Relaxed surfaces of Rb2SnMgO4 (I-4)

Miller indices refer to the conventional cell with roughly a = 5.9 Å, c = 8.4 Å. A slab's termination, or an adsorbate's site, needn't be the most stable one. Unless it was free, the lattice is the bulk crystal's, which may come from another functional.

A (100) slab (3 Mg, 12 O, 6 Rb and 3 Sn atoms), relaxed in RPBE with the first 10 atoms held:
24
Lattice="6.1001 0 0 0 8.6201 0 0 0 25.0042" pbc="T T F"
O 5.376 3.214 10.954
O 3.774 7.524 11
O 1.548 1.096 11.778
Sn 3.05 0 12.502
Mg 0 2.155 12.502
Rb 3.05 4.31 12.502
Rb 0 6.465 12.502
O 4.552 1.096 13.226
O 2.326 7.524 14.004
O 0.724 3.214 14.05
Rb 3.149 3.291 7.305
O 0.487 2.948 7.97
O 4.475 5.301 8.704
Sn 6.054 4.23 9.369
Rb 0.003 0.504 9.492
Mg 3.154 6.198 9.751
O 1.369 5.538 9.98
O 4.731 5.538 15.024
Mg 2.946 6.198 15.253
Rb 6.097 0.504 15.512
Sn 0.046 4.23 15.635
O 1.625 5.301 16.3
O 5.613 2.948 17.034
Rb 2.951 3.291 17.7

A (100) slab with H added as an adsorbate (1 H, 3 Mg, 12 O, 6 Rb and 3 Sn atoms), relaxed in RPBE with the first 15 atoms held:
25
Lattice="6.1001 0 0 0 8.6201 0 0 0 25.0042" pbc="T T F"
Rb 3.149 3.291 6.055
O 0.487 2.948 6.72
O 4.475 5.301 7.454
Sn 6.054 4.23 8.119
Rb 0.003 0.504 8.242
Mg 3.154 6.198 8.501
O 1.369 5.538 8.73
O 5.376 3.214 9.704
O 3.774 7.524 9.75
O 1.548 1.096 10.528
Sn 3.05 0 11.252
Mg 0 2.155 11.252
Rb 3.05 4.31 11.252
Rb 0 6.465 11.252
O 4.552 1.096 11.976
O 0.577 3.552 12.621
O 2.338 7.394 12.696
O 4.96 5.962 14.041
Mg 3.064 6.274 14.091
Rb 0.067 0.156 14.263
Sn 0.162 4.449 14.34
H 4.563 2.673 14.902
O 1.834 5.222 15.172
O 5.251 2.966 15.535
Rb 3.228 4.171 17.252

A (100) slab with H added as an adsorbate (1 H, 3 Mg, 12 O, 6 Rb and 3 Sn atoms, net moment 1 μB), relaxed in RPBE with the first 15 atoms held:
25
Lattice="6.1001 0 0 0 8.6201 0 0 0 25.0042" pbc="T T F"
Rb 3.149 3.291 6.055
O 0.487 2.948 6.72
O 4.475 5.301 7.454
Sn 6.054 4.23 8.119
Rb 0.003 0.504 8.242
Mg 3.154 6.198 8.501
O 1.369 5.538 8.73
O 5.376 3.214 9.704
O 3.774 7.524 9.75
O 1.548 1.096 10.528
Sn 3.05 0 11.252
Mg 0 2.155 11.252
Rb 3.05 4.31 11.252
Rb 0 6.465 11.252
O 4.552 1.096 11.976
O 0.568 3.512 12.624
O 2.454 7.255 12.596
Sn 0.255 4.294 14.445
Mg 2.688 6.771 14.434
Rb 5.79 0.517 14.487
O 2.047 5.067 15.001
O 3.196 8.205 15.658
O 5.9 2.91 15.778
Rb 3.066 2.797 16.327
H 3.209 7.894 16.576

A (100) slab with H added as an adsorbate (1 H, 3 Mg, 12 O, 6 Rb and 3 Sn atoms), relaxed in RPBE with the first 15 atoms held:
25
Lattice="6.1001 0 0 0 8.6201 0 0 0 25.0042" pbc="T T F"
Rb 3.149 3.291 6.055
O 0.487 2.948 6.72
O 4.475 5.301 7.454
Sn 6.054 4.23 8.119
Rb 0.003 0.504 8.242
Mg 3.154 6.198 8.501
O 1.369 5.538 8.73
O 5.376 3.214 9.704
O 3.774 7.524 9.75
O 1.548 1.096 10.528
Sn 3.05 0 11.252
Mg 0 2.155 11.252
Rb 3.05 4.31 11.252
Rb 0 6.465 11.252
O 4.552 1.096 11.976
O 0.649 3.422 12.685
O 2.346 7.449 12.737
O 4.999 5.97 13.891
Mg 3.105 6.249 14.057
Rb 0.035 0.048 14.189
Sn 0.137 4.38 14.373
O 1.918 5.095 15.01
Rb 3.056 2.575 15.347
O 6.075 2.527 15.763
H 6.097 2.902 16.663

A (100) slab with H added as an adsorbate (1 H, 3 Mg, 12 O, 6 Rb and 3 Sn atoms, net moment 0.7 μB), relaxed in RPBE with the first 15 atoms held:
25
Lattice="6.1001 0 0 0 8.6201 0 0 0 25.0042" pbc="T T F"
Rb 3.149 3.291 6.055
O 0.487 2.948 6.72
O 4.475 5.301 7.454
Sn 6.054 4.23 8.119
Rb 0.003 0.504 8.242
Mg 3.154 6.198 8.501
O 1.369 5.538 8.73
O 5.376 3.214 9.704
O 3.774 7.524 9.75
O 1.548 1.096 10.528
Sn 3.05 0 11.252
Mg 0 2.155 11.252
Rb 3.05 4.31 11.252
Rb 0 6.465 11.252
O 4.552 1.096 11.976
O 0.642 3.446 12.666
O 2.342 7.462 12.741
O 4.99 5.969 13.875
Mg 3.097 6.245 14.045
Rb 0.032 0.018 14.203
Sn 0.122 4.363 14.376
O 1.907 5.091 14.987
Rb 3.071 2.549 15.269
O 0.034 2.441 15.758
H 0.048 2.81 16.66

A (100) slab (3 Mg, 12 O, 6 Rb and 3 Sn atoms), relaxed in RPBE with the first 15 atoms held:
24
Lattice="6.1001 0 0 0 8.6201 0 0 0 25.0042" pbc="T T F"
Rb 3.149 3.291 6.055
O 0.487 2.948 6.72
O 4.475 5.301 7.454
Sn 6.054 4.23 8.119
Rb 0.003 0.504 8.242
Mg 3.154 6.198 8.501
O 1.369 5.538 8.73
O 5.376 3.214 9.704
O 3.774 7.524 9.75
O 1.548 1.096 10.528
Sn 3.05 0 11.252
Mg 0 2.155 11.252
Rb 3.05 4.31 11.252
Rb 0 6.465 11.252
O 4.552 1.096 11.976
O 0.615 3.505 12.625
O 2.338 7.42 12.698
O 4.818 5.718 13.987
Mg 2.972 6.198 14.038
Rb 5.991 0.369 14.287
Sn 0.077 4.28 14.382
O 1.701 5.245 15.094
O 5.656 2.888 15.682
Rb 3.022 3.267 16.454
